Relaxed surfaces of CaZr4O9 (C2/m)

Miller indices refer to the conventional cell with roughly a = 33.3 Å, b = 3.5 Å, c = 6.2 Å, beta = 92.0°. A slab's termination, or an adsorbate's site, needn't be the most stable one. Unless it was free, the lattice is the bulk crystal's, which may come from another functional.

A (301) slab (8 Ca, 72 O and 32 Zr atoms), relaxed in r2SCAN with the first 48 atoms held:
112
Lattice="3.4728 0 0 0 38.1382 0 0 0 27.8473" pbc="T T F"
Zr 0 6.719 11.661
O 0 20.09 12.051
O 1.736 37.579 12.07
O 0 16.333 12.171
O 1.736 33.619 12.196
O 0 12.547 12.296
O 1.736 29.801 12.328
O 0 8.769 12.449
O 0 4.896 12.496
O 1.736 25.711 12.46
O 1.736 22.095 12.725
O 0 1.279 12.762
O 1.736 18.221 12.772
O 1.736 14.444 12.925
O 0 35.327 12.894
O 0 31.51 13.026
O 1.736 10.658 13.051
O 1.736 6.9 13.17
O 0 27.55 13.151
Zr 1.736 20.272 13.561
Zr 1.736 16.415 13.775
Zr 1.736 0.716 13.866
Ca 1.736 4.753 13.924
Zr 1.736 12.622 13.903
Ca 1.736 23.822 13.924
Zr 1.736 35.022 13.944
Zr 1.736 8.789 13.981
Zr 1.736 31.229 14.072
Zr 1.736 27.372 14.287
O 1.736 2.606 14.677
O 0 20.094 14.696
O 0 16.134 14.822
O 1.736 36.986 14.797
O 1.736 33.2 14.922
O 0 12.317 14.953
O 0 8.227 15.086
O 1.736 25.549 15.122
O 1.736 29.423 15.075
O 0 0.736 15.398
O 0 4.61 15.351
O 1.736 21.932 15.388
O 1.736 17.842 15.52
O 0 35.097 15.551
O 1.736 14.025 15.651
O 0 31.311 15.676
O 1.736 10.065 15.777
O 0 27.553 15.796
Zr 0 2.787 16.186
O 0 35.692 7.561
O 0 31.858 7.731
O 0 28.018 7.879
O 0 24.096 8.054
Zr 1.736 35.742 8.581
Ca 1.736 20.266 8.669
Zr 1.736 31.918 8.733
Zr 1.736 28.094 8.882
Zr 1.736 24.206 9.09
O 1.736 33.826 9.486
O 1.736 37.525 9.466
O 1.736 22.088 9.601
O 1.736 30.016 9.624
O 1.736 26.182 9.771
O 0 1.425 10.006
O 1.736 18.529 10.106
O 0 35.722 10.21
O 1.736 14.446 10.334
O 0 31.942 10.372
O 1.736 10.604 10.463
O 0 28.12 10.513
O 1.736 6.661 10.611
O 0 24.29 10.675
Zr 0 37.796 10.848
Ca 0 22.193 11.179
Zr 0 33.94 11.16
Ca 0 2.936 11.336
Zr 0 18.28 11.33
Zr 0 30.13 11.305
Zr 0 14.407 11.357
Zr 0 26.275 11.411
Zr 0 10.598 11.472
Ca 0 6.425 16.363
Zr 0 37.007 16.358
Zr 0 21.467 16.513
Zr 0 33.209 16.497
Zr 0 17.592 16.581
Zr 0 29.399 16.624
Zr 0 13.759 16.677
Zr 0 9.897 16.885
Ca 0 25.601 16.876
O 0 23.301 17.192
O 1.736 3.089 17.252
O 0 19.454 17.346
O 1.736 37.118 17.383
O 0 15.655 17.474
O 1.736 33.273 17.512
O 0 11.834 17.572
O 1.736 29.43 17.655
O 0 7.935 17.998
O 1.736 21.358 18.038
O 1.736 17.568 18.228
O 1.736 13.752 18.35
O 1.736 25.287 18.284
O 1.736 10.005 18.413
Zr 1.736 23.474 18.874
Zr 1.736 19.583 18.99
Zr 1.736 15.746 19.117
Zr 1.736 11.91 19.215
Ca 1.736 8.104 19.291
O 0 23.251 19.878
O 0 19.515 19.985
O 0 15.676 20.115
O 0 11.757 20.229

A (31-2) slab (10 Ca, 90 O and 40 Zr atoms), relaxed in r2SCAN with the first 55 atoms held:
140
Lattice="9.2662 0 0 -4.3355 16.5937 0 0 0 27.2141" pbc="T T F"
Zr 5.979 4.111 11.422
O 4.347 8.272 11.456
O -1.768 12.979 11.563
Zr 2.109 7.534 11.68
O 0.52 11.688 11.764
O 3.598 16.414 11.783
O 1.921 4.389 12.034
Zr -1.719 10.957 11.986
O -3.3 15.079 12.085
O -1.965 7.941 12.25
O 4.243 3.193 12.257
Zr 3.747 14.484 12.305
O 0.317 6.849 12.407
Ca 4.06 0.82 12.476
O 3.468 11.385 12.545
Zr 0.037 3.75 12.647
O 5.749 10.293 12.703
O -0.459 15.041 12.695
O 7.084 3.155 12.867
O 1.863 13.845 12.918
Zr 5.503 7.277 12.966
O 0.187 1.82 13.17
O 3.264 6.546 13.188
Zr 1.675 10.7 13.273
O 5.552 5.255 13.389
O -0.563 9.962 13.497
Zr -2.194 14.123 13.531
Ca 7.391 1.025 13.607
Zr 3.376 4.521 13.683
O 1.744 8.682 13.717
O 4.895 13.389 13.825
Zr -0.494 7.944 13.942
O 5.33 0.231 14.045
O -2.083 12.098 14.026
Zr 4.944 11.368 14.248
O -0.682 4.8 14.296
O 3.363 15.489 14.347
O 1.64 3.603 14.519
O 4.698 8.351 14.511
Zr 1.144 14.894 14.567
Ca 1.457 1.23 14.738
O 6.98 7.259 14.669
O 0.864 11.795 14.807
Zr 6.7 4.16 14.909
O 3.146 10.704 14.964
O -3.062 15.451 14.957
O 4.481 3.565 15.129
Zr 2.9 7.687 15.228
O -0.74 14.255 15.18
O 6.85 2.23 15.431
O 0.661 6.956 15.45
Zr -0.928 11.11 15.534
O 2.949 5.665 15.651
O 6.1 10.372 15.759
Zr 4.469 14.533 15.792
O 7.316 3.566 7.517
Ca 4.918 15.674 7.565
O 3.51 6.785 7.994
O 2.989 14.96 8.066
O -0.36 10.286 8.244
O 5.229 1.014 8.378
Zr 5.743 2.885 8.407
O 5.254 13.521 8.437
O 8.828 1.287 8.514
O 1.856 3.939 8.689
Zr 1.8 6.04 8.795
Zr -0.422 3.26 8.903
O -0.234 5.45 8.989
Ca -1.009 16.563 8.955
O 4.99 9.185 9.113
Zr -2.061 9.648 9.064
O 7.021 7.635 9.177
Zr 3.186 13.325 9.18
O -3.09 15.86 9.332
O 1.038 12.644 9.399
Ca 6.991 0.059 9.547
Zr 4.801 7.257 9.493
O 3.09 11.168 9.45
O 4.564 3.891 9.687
Zr 0.98 10.703 9.764
O 0.889 7.512 9.936
O -0.812 14.631 9.858
O 6.926 2.754 10.013
Zr -2.901 14.018 10.079
O 6.268 11.037 10.264
O 3.009 6.141 10.399
Zr 2.666 3.348 10.499
Zr -1.012 6.712 10.615
O -0.8 9.713 10.635
O 2.244 14.571 10.578
O 2.873 1.366 10.668
O 0.503 2.868 10.701
O 4.48 13.279 10.822
O 5.816 6.095 10.918
Zr 4.314 10.34 10.883
Ca 0.606 0.638 11.044
O 2.079 9.561 11.249
Zr 0.436 13.719 11.175
O -1.239 4.886 11.372
Zr 0.799 4.905 15.935
Ca 4.873 1.389 15.977
O -0.902 9.089 15.96
O 2.242 13.783 16.157
Zr 6.16 8.329 16.265
O 4.541 12.559 16.35
Zr 2.224 11.742 16.535
O 2.627 0.674 16.602
O 2.034 8.987 16.588
O 0.615 15.871 16.632
O -0.937 4.045 16.704
O 5.962 5.229 16.674
Zr -1.525 15.275 16.708
Zr 4.06 4.402 16.944
O -1.869 12.441 16.868
O 4.206 7.569 16.967
O 3.451 15.895 17.094
O 2.079 3.9 17.309
O 0.29 11.061 17.27
Zr 0.265 8.01 17.422
O -3.432 14.876 17.622
Zr 5.624 11.345 17.721
O 4.524 2.717 17.847
O 0.34 6.044 17.803
O -1.816 7.539 17.765
Ca 7.417 2.383 17.936
Zr 7.604 5.457 17.996
O 3.451 10.946 18.041
Zr 1.629 14.774 18.012
O 5.486 9.423 18.114
Zr 3.303 8.946 18.179
Ca 2.272 2.043 18.335
O -0.582 14.482 18.425
Zr -0.666 12.437 18.482
O 1.467 12.879 18.493
O 0.082 1.247 18.739
Zr 4.533 15.977 18.721
O 1.579 8.368 18.978
O 7.186 4.153 19.27
O -2.373 11.766 19.268
O 2.791 15.464 19.535

A (312) slab (10 Ca, 90 O and 40 Zr atoms), relaxed in r2SCAN with the first 51 atoms held:
140
Lattice="9.2662 0 0 3.4739 16.7952 0 0 0 26.509" pbc="T T F"
O 7.084 0.9 11.204
Zr 9.303 1.533 11.243
Zr 10.151 8.932 11.315
O 3.123 9.69 11.407
O 4.747 12.92 11.379
O 8.352 8.035 11.702
O 10.102 10.952 11.745
Zr 3.012 11.743 11.772
Zr 2.109 5.386 11.886
O 4.347 6.151 11.979
O 6.071 9.098 11.999
Ca 4.931 15.179 12.137
O 9.583 4.465 12.275
O 2.04 7.412 12.295
Zr 4.278 8.177 12.388
Zr 3.376 1.82 12.502
O 5.552 2.61 12.53
O 7.301 5.528 12.572
O 1.64 0.643 12.896
O 3.264 3.872 12.867
Zr 5.503 4.631 12.959
Zr 6.35 12.03 13.032
O 8.569 12.663 13.071
O 8.584 1.828 13.175
O 10.324 15.813 13.175
O 4.466 11.197 13.334
O 6.201 14.006 13.334
Ca 8.262 14.91 13.255
O 4.481 0.362 13.438
Zr 6.7 0.995 13.477
Zr 7.547 8.394 13.55
O 9.787 9.152 13.642
O 11.41 12.381 13.613
O 5.749 7.497 13.937
O 7.498 10.414 13.979
Zr 9.675 11.204 14.007
Zr 8.772 4.847 14.121
O 1.744 5.613 14.214
O 3.468 8.559 14.234
Ca 11.594 14.64 14.372
O 6.98 3.927 14.51
O 8.703 6.873 14.53
Zr 1.675 7.639 14.623
Zr 0.772 1.282 14.737
O 2.949 2.072 14.764
O 4.698 4.989 14.807
O 8.303 0.104 15.13
O 9.927 3.334 15.102
Zr 2.9 4.092 15.194
Zr 3.747 11.491 15.266
O 5.966 12.124 15.305
O 10.171 7.097 7.342
Ca 7.416 0.164 7.401
O 2.548 9.852 7.572
O 9.324 1.044 7.754
Zr 10.138 8.879 8.011
O 1.557 3.523 8.071
O 3.583 6.151 8.124
Zr 8.73 2.974 8.249
O 4.088 13.551 8.216
O 2.982 0.423 8.269
O 6.898 2.021 8.337
O 8.629 4.928 8.429
Zr 1.625 5.567 8.525
O 10.855 15.122 8.568
Ca 4.595 15.873 8.552
O 4.619 3.18 8.821
Zr 11.409 13.198 8.842
Zr 2.944 2.235 9.017
O 9.641 12.289 8.953
O 5.672 10.255 9.131
Zr 3.698 9.599 9.221
O 8.725 9.29 9.455
Ca 7.746 15.908 9.532
O 1.93 8.413 9.595
Zr 5.422 12.593 9.569
O 6.122 14.462 9.638
Zr 4.722 5.875 9.701
O 3.383 11.567 9.655
O 6.863 6.732 9.757
O 2.949 4.857 10.145
O 4.673 7.952 10.065
Zr 5.986 2.428 10.204
O 8.355 3.1 10.25
Zr 6.834 8.716 10.177
O 9.993 6.085 10.311
O 4.271 1.253 10.597
O 6.03 4.427 10.631
O 3.709 16.427 10.642
Zr 8.136 5.291 10.658
O 1.868 2.253 10.788
O 7.076 11.892 10.907
Zr 8.957 12.589 10.896
O 11.252 13.368 10.864
Ca 10.786 15.573 10.925
O 8.736 14.556 10.967
O 5.999 1.44 15.379
O 11.139 10.647 15.486
O 3.647 13.523 15.626
Ca 5.823 14.245 15.635
O 7.896 15.245 15.573
O 5.303 16.491 15.602
O 8.861 11.848 15.809
Zr 4.248 0.421 15.865
Zr 4.888 7.752 15.892
O 7.133 8.623 15.936
O 4.807 9.849 16.114
O 3.024 6.943 16.167
Zr 6.195 4.313 16.332
O 10.069 8.122 16.349
O 8.389 5.059 16.387
Zr 7.139 10.658 16.427
O 6.197 6.272 16.748
O 0.384 1.554 16.847
Zr 8.315 7.114 16.8
Zr 7.472 0.72 16.944
O 1.872 4.601 16.903
O 4.326 3.745 17.052
Zr 9.387 3.488 17.313
O 7.36 2.828 17.424
Zr 10.316 11.103 17.352
O 3.323 11.629 17.427
O 9.306 16.547 17.368
Ca 8.663 14.409 17.535
O 3.253 0.832 17.58
Zr 4.984 16.644 17.615
O 8.63 10.186 17.737
O 4.429 8.093 17.948
Ca 3.216 13.836 17.868
O 5.45 14.782 17.862
O 12.176 16.19 17.937
Zr 2.092 7.532 17.98
O 10.302 13.021 17.971
Zr 4.35 10.055 18.129
O 6.086 10.965 18.147
O 9.429 6.86 18.393
Zr 2.926 4.187 18.523
O 2.199 9.496 18.46
O 1.217 3.277 18.98
O 2.887 5.973 19.129

A (111) slab (8 Ca, 72 O and 32 Zr atoms), relaxed in r2SCAN with the first 48 atoms held:
112
Lattice="7.0484 0 0 0.2892 16.43 0 0 0 28.5726" pbc="T T F"
O 3.435 4.588 11.72
O 1.963 13.075 11.833
O 0.416 4.991 12.053
O 6.132 13.18 12.213
Ca 2.204 15.419 12.234
Ca 5.729 15.419 12.234
O 5.036 1.229 12.255
O 3.703 9.417 12.414
O 2.156 1.333 12.634
O 0.684 9.82 12.747
Zr 0.537 11.897 12.897
O 5.321 6 12.953
Zr 4.071 12.467 12.966
O 3.874 14.459 13.077
O 2.293 6.433 13.284
O 7.008 2.459 13.516
Zr 2.202 8.491 13.463
Zr 5.644 8.976 13.471
O 5.58 11.031 13.665
O 3.877 3.04 13.806
Zr 3.812 5.096 14
Zr 0.206 5.581 14.007
O 2.449 11.613 13.954
O 7.164 7.639 14.187
O 5.872 16.042 14.393
Zr 5.386 1.605 14.505
O 4.136 8.072 14.518
Zr 1.871 2.175 14.574
O 1.724 4.251 14.723
O 0.252 12.738 14.836
O 5.754 4.654 15.056
O 4.421 12.843 15.216
Ca 0.493 15.082 15.237
Ca 4.017 15.082 15.237
O 3.324 0.892 15.258
O 1.992 9.08 15.417
O 0.445 0.996 15.637
O 6.021 9.483 15.75
Zr 5.875 11.56 15.9
O 3.61 5.663 15.956
Zr 2.36 12.13 15.969
O 2.163 14.122 16.08
O 0.582 6.096 16.287
O 5.297 2.122 16.52
Zr 0.491 8.154 16.466
Zr 3.933 8.639 16.474
O 3.869 10.695 16.668
O 2.166 2.703 16.809
O 3.447 2.66 7.508
Ca 3.903 14.928 8.317
O 2.298 16.316 8.443
O 6.891 1.788 8.471
Zr 2.052 1.857 8.644
Zr 5.149 2.882 8.69
O 3.816 12.843 8.811
O 5.194 4.789 8.886
Ca 0.288 15.674 9.12
O 0.674 13.311 9.188
O 5.638 9.569 9.435
O 2.298 10.091 9.731
O 3.863 1.623 9.779
O 0.333 6.305 9.923
Zr 2.256 12.128 9.943
O 5.415 14.724 9.914
Zr 5.757 12.744 10.076
O 3.949 6.872 10.338
O 1.639 2.737 10.458
Zr 4.033 8.875 10.475
Zr 0.306 9.318 10.54
Zr 5.699 5.533 10.748
O 5.659 3.289 10.818
O 7.246 11.345 10.772
Zr 1.97 6.03 11.1
O 4.178 11.787 11.055
O 0.511 16.422 11.198
O 1.8 8.031 11.315
Zr 0.044 1.991 11.587
Zr 3.585 2.537 11.628
O 5.892 8.326 11.58
Zr 2.071 4.708 16.921
Zr 5.505 5.114 16.975
O 0.763 11.282 16.959
Zr 3.694 1.098 17.393
O 5.428 7.143 17.377
O 4.233 15.544 17.415
O 2.36 7.899 17.567
O 7.056 3.981 17.742
Zr 0.111 1.761 17.836
O 5.647 12.398 17.764
O 3.943 4.36 18.15
O 1.769 0.566 18.204
O 7.177 8.837 18.349
O 2.802 12.559 18.251
Ca 2.288 14.727 18.266
O 5.605 0.679 18.572
O 4.415 9.186 18.658
O 1.775 5.59 18.814
Zr 4.185 11.194 18.804
Zr 0.462 11.805 18.937
Ca 5.755 14.883 18.871
O 0.515 13.743 19.258
Zr 5.735 7.759 19.438
Zr 1.93 8.467 19.498
O 2.104 10.446 19.687
O 0.306 2.553 19.771
O 5.71 5.59 19.821
Zr 0.449 4.433 19.907
Zr 3.503 5.31 19.927
O 5.841 11.278 19.992
O 3.631 7.289 20.215
O 0.363 7.75 20.559
O 2.159 4.466 21.059

A (301) slab (8 Ca, 72 O and 32 Zr atoms), relaxed in r2SCAN with the first 38 atoms held:
112
Lattice="3.4728 0 0 0 38.1382 0 0 0 25.2946" pbc="T T F"
Zr 1.736 20.272 10.971
Zr 1.736 16.415 11.186
Zr 1.736 0.716 11.277
Ca 1.736 4.753 11.334
Zr 1.736 12.622 11.314
Ca 1.736 23.822 11.334
Zr 1.736 8.789 11.392
Zr 1.736 35.022 11.355
Zr 1.736 31.229 11.483
Zr 1.736 27.372 11.697
O 1.736 2.606 12.088
O 0 20.094 12.107
O 0 16.134 12.232
O 1.736 36.986 12.207
O 1.736 33.2 12.333
O 0 12.317 12.364
O 0 8.227 12.496
O 1.736 25.549 12.533
O 1.736 29.423 12.486
O 0 0.736 12.809
O 0 4.61 12.762
O 1.736 21.932 12.798
O 1.736 17.842 12.93
O 0 35.097 12.962
O 1.736 14.025 13.062
O 0 31.311 13.087
O 1.736 10.065 13.188
O 0 27.553 13.207
Zr 0 2.787 13.597
Zr 0 37.069 13.812
Zr 0 21.37 13.903
Zr 0 33.275 13.94
Ca 0 6.337 13.96
Zr 0 17.537 13.98
Ca 0 25.406 13.96
Zr 0 29.443 14.018
Zr 0 13.744 14.108
Zr 0 9.887 14.323
O 0 0.619 7.485
O 1.736 18.332 7.629
O 0 35.299 7.623
O 0 31.753 7.738
O 1.736 14.407 7.754
O 1.736 10.546 7.9
O 0 28.149 7.873
O 1.736 6.661 8.074
Ca 0 2.538 8.507
O 0 24.499 8.52
Zr 0 37.146 8.509
Ca 0 22.317 8.616
Zr 0 33.59 8.623
Zr 0 18.28 8.652
Zr 0 30.011 8.715
Zr 0 14.425 8.754
Zr 0 10.581 8.899
Zr 0 26.43 8.942
Zr 0 6.616 9.098
O 0 20.146 9.423
O 0 16.362 9.518
O 1.736 37.345 9.532
O 0 4.614 9.571
O 0 12.544 9.641
O 1.736 33.544 9.604
O 1.736 29.859 9.683
O 0 8.729 9.837
O 1.736 26.056 9.95
O 1.736 22.12 9.986
O 0 1.192 10.206
O 1.736 18.28 10.291
O 0 35.3 10.326
O 1.736 14.464 10.394
O 1.736 10.667 10.535
O 0 31.544 10.462
O 0 27.774 10.628
O 1.736 6.839 10.717
O 0 23.32 14.577
O 1.736 2.385 14.667
O 0 19.492 14.759
O 1.736 36.753 14.832
O 0 15.695 14.9
O 0 11.879 15.004
O 1.736 32.997 14.969
O 1.736 28.967 15.089
O 0 4.103 15.345
O 0 8.039 15.308
O 1.736 21.43 15.458
O 0 0.301 15.611
O 1.736 17.615 15.653
O 1.736 25.545 15.724
O 0 34.754 15.691
O 1.736 13.798 15.776
O 0 30.953 15.762
O 1.736 10.013 15.871
Zr 1.736 23.543 16.197
Zr 1.736 3.729 16.353
Zr 1.736 19.578 16.395
Zr 1.736 15.734 16.541
Zr 1.736 0.148 16.58
Zr 1.736 11.879 16.642
Ca 1.736 7.842 16.678
Zr 1.736 34.708 16.672
O 1.736 5.66 16.775
Ca 1.736 27.621 16.787
Zr 1.736 31.151 16.785
O 0 23.498 17.22
O 1.736 2.01 17.422
O 0 19.613 17.394
O 0 15.752 17.541
O 1.736 36.544 17.557
O 0 11.827 17.666
O 1.736 32.999 17.672
O 1.736 29.54 17.81

A (001) slab (8 Ca, 72 O and 32 Zr atoms), relaxed in r2SCAN with the first 38 atoms held:
112
Lattice="6.9457 0 0 1.7364 16.3405 0 0 0 27.2773" pbc="T T F"
Zr 1.736 13.649 11.609
Zr 5.209 13.649 11.609
O 1.736 15.649 11.756
O 5.209 15.649 11.756
O 1.736 10.577 12.154
O 5.209 10.577 12.154
O 3.473 12.946 12.518
O 6.946 12.946 12.518
Zr 1.736 3.631 12.57
Zr 5.209 3.631 12.57
O 1.736 5.716 12.656
O 5.209 5.716 12.656
O 3.473 7.735 12.906
O 6.946 7.735 12.906
Zr 3.473 9.803 12.927
Zr 6.946 9.803 12.927
O 3.473 2.605 13.267
O 6.946 2.605 13.267
Ca 3.473 0.244 13.639
Ca 6.946 0.244 13.639
O 1.736 14.224 14.01
O 5.209 14.224 14.01
Zr 1.736 7.026 14.35
Zr 5.209 7.026 14.35
O 1.736 9.094 14.371
O 5.209 9.094 14.371
O 3.473 11.113 14.621
O 6.946 11.113 14.621
Zr 3.473 13.198 14.707
Zr 6.946 13.198 14.707
O 1.736 3.883 14.759
O 5.209 3.883 14.759
O 3.473 6.253 15.123
O 6.946 6.253 15.123
O 3.473 1.18 15.521
O 6.946 1.18 15.521
Zr 3.473 3.18 15.668
Zr 6.946 3.18 15.668
O 3.47 6.208 7.344
O 6.961 6.259 7.333
O 5.23 13.421 7.723
O 1.674 13.657 7.768
Ca 7.629 15.657 7.871
Zr 5.211 6.682 8.109
Zr 1.747 6.779 8.09
O 1.777 8.646 8.354
O 5.173 8.56 8.391
O 1.731 3.684 8.732
O 6.932 10.734 8.728
Zr 6.891 12.733 8.72
Zr 3.485 12.882 8.661
O 5.253 3.79 8.756
O 3.482 10.862 8.775
O 6.853 0.961 9.01
O 3.616 1.065 9.087
Zr 3.507 2.973 9.524
Zr 6.965 2.958 9.545
Zr 5.2 10.021 9.813
Zr 1.741 10.063 9.825
O 1.68 12.204 10.045
O 6.973 14.334 10.029
O 5.267 12.207 10.072
Ca 1.787 0.115 10.222
O 1.74 6.548 10.163
O 5.21 6.527 10.187
O 3.481 14.186 10.187
Ca 5.174 0.206 10.581
O 3.469 9.079 10.781
O 6.948 9.071 10.788
O 1.717 2.284 10.986
O 5.238 2.363 10.999
O 3.462 4.396 11.245
O 6.967 4.403 11.231
Zr 3.472 6.439 11.338
Zr 6.951 6.449 11.334
Zr 1.738 10.39 15.939
Zr 5.204 10.38 15.944
O 1.747 12.433 16.032
O 5.188 12.426 16.046
O 3.493 14.545 16.292
O 6.917 14.466 16.279
O 1.74 7.75 16.496
O 5.207 7.758 16.489
Ca 5.245 0.282 16.696
Ca 1.686 0.374 17.055
O 1.728 2.643 17.091
O 3.469 10.281 17.115
O 6.945 10.302 17.09
O 5.182 2.495 17.248
O 3.529 4.625 17.233
O 6.888 4.622 17.205
Zr 3.468 6.766 17.452
Zr 6.955 6.808 17.465
Zr 5.19 13.871 17.732
Zr 1.703 13.856 17.753
O 8.539 15.764 18.19
O 5.302 15.868 18.267
O 1.728 5.967 18.503
O 5.223 6.095 18.55
O 6.902 13.039 18.522
O 3.478 13.145 18.545
Zr 1.725 3.947 18.616
Zr 5.264 4.096 18.557
O 3.432 8.183 18.924
O 6.982 8.269 18.886
Zr 3.462 10.05 19.188
Zr 6.944 10.147 19.168
Ca 4.526 1.172 19.407
O 3.535 3.172 19.509
O 6.925 3.408 19.555
O 1.739 10.621 19.934
O 5.194 10.57 19.944

A (100) slab (2 Ca, 18 O and 8 Zr atoms), relaxed in r2SCAN with the first 10 atoms held:
28
Lattice="3.4728 0 0 0 6.1335 0 0 0 30.0416" pbc="T T F"
Zr 0 2.652 12.065
O 0 0.421 12.386
O 1.736 4.068 12.824
O 0 2.578 14.13
O 1.736 6.096 14.74
Zr 1.736 3.899 14.904
Zr 0 0.843 15.479
O 0 4.555 15.957
O 1.736 2.229 16.103
O 0 0.617 17.471
O 0 0.304 7.644
O 1.736 3.74 7.903
Zr 1.736 1.512 8.447
Zr 0 4.59 8.709
O 0 2.344 9.189
O 1.736 5.899 9.562
O 0 4.423 10.823
O 1.736 1.893 11.29
Zr 1.736 5.792 11.616
Ca 0 4.771 18.213
Ca 1.736 1.68 18.431
O 0 2.893 19.161
O 0 5.166 20.476
O 1.736 1.654 20.811
Zr 0 3.107 21.132
Zr 1.736 6.022 21.871
O 1.736 3.892 22.075
O 0 0.427 22.758

A (001) slab (4 Ca, 36 O and 16 Zr atoms), relaxed in r2SCAN with the first 23 atoms held:
56
Lattice="3.4728 0 0 1.7364 16.3405 0 0 0 28.3899" pbc="T T F"
O 1.736 7.413 11.914
Ca 1.736 0.366 12.059
O 3.473 9.66 12.203
O 1.736 2.611 12.434
O 3.473 4.596 12.703
Zr 3.473 6.662 12.695
Zr 1.736 13.894 13.093
O 1.736 15.893 13.24
O 1.736 10.821 13.639
O 3.473 13.191 14.002
Zr 1.736 3.875 14.055
O 1.736 5.961 14.14
O 3.473 7.98 14.39
Zr 3.473 10.047 14.411
O 3.473 2.85 14.751
Ca 3.473 0.489 15.123
O 1.736 14.468 15.495
Zr 1.736 7.27 15.834
O 1.736 9.338 15.856
O 3.473 11.357 16.106
O 1.736 4.127 16.243
Zr 3.473 13.443 16.191
O 3.473 6.497 16.607
O 1.736 10.046 7.446
Zr 3.473 9.601 8.363
O 3.473 7.581 8.483
Ca 1.736 16.208 8.948
O 1.736 13.991 9.174
Zr 1.736 7.034 9.823
O 1.736 9.052 9.882
O 3.473 11.137 9.888
O 1.736 3.73 10.049
Zr 3.473 13.17 10.113
O 3.473 6.126 10.549
O 3.473 1.176 10.568
Zr 3.473 3.257 11.02
O 1.736 12.486 11.407
Zr 1.736 10.411 11.483
O 3.473 14.471 11.604
O 3.473 1.366 17.096
Zr 3.473 3.362 17.18
O 1.736 12.659 17.52
Zr 1.736 10.569 17.558
O 3.473 14.778 17.707
O 1.736 7.854 17.915
O 3.473 10.163 18.481
Ca 1.736 0.63 18.626
O 1.736 2.945 18.619
O 3.473 4.93 18.641
Zr 3.473 6.898 18.738
Zr 1.736 14.083 19.203
O 1.736 15.966 19.642
O 1.736 6.42 19.996
O 3.473 13.431 20.018
Zr 1.736 4.339 20.145
O 3.473 3.933 21.067
